Relaxed crystal structures

CoSi4 (P4/mmm), relaxed in r2SCAN:
{"group": "P4/mmm", "cell": {"a": 3.725, "c": 5.037}, "sites": [["Co", "1a", 0, 0, 0], ["Si", "4i", 0, 0.5, 0.2657]]}

CoSi4 (P4/mmm), relaxed in PBEsol:
{"group": "P4/mmm", "cell": {"a": 3.71, "c": 5.043}, "sites": [["Co", "1a", 0, 0, 0], ["Si", "4i", 0, 0.5, 0.2661]]}

CoSi4 (P3121), relaxed in r2SCAN:
{"group": "P3_121", "cell": {"a": 5.713, "c": 7.242}, "sites": [["Co", "3b", 0.3115, 0, "5/6"], ["Si", "3a", 0.0569, 0, "1/3"], ["Si", "3a", 0.6077, 0, "1/3"], ["Si", "6c", 0.232, 0.4813, 0.4454]]}

CoSi4 (I41/amd), relaxed in r2SCAN:
{"group": "I4_1/amd", "origin": 2, "cell": {"a": 5.157, "c": 10.444}, "sites": [["Co", "4a", 0, 0.75, 0.125], ["Si", "16f", 0.2713, 0, 0]]}
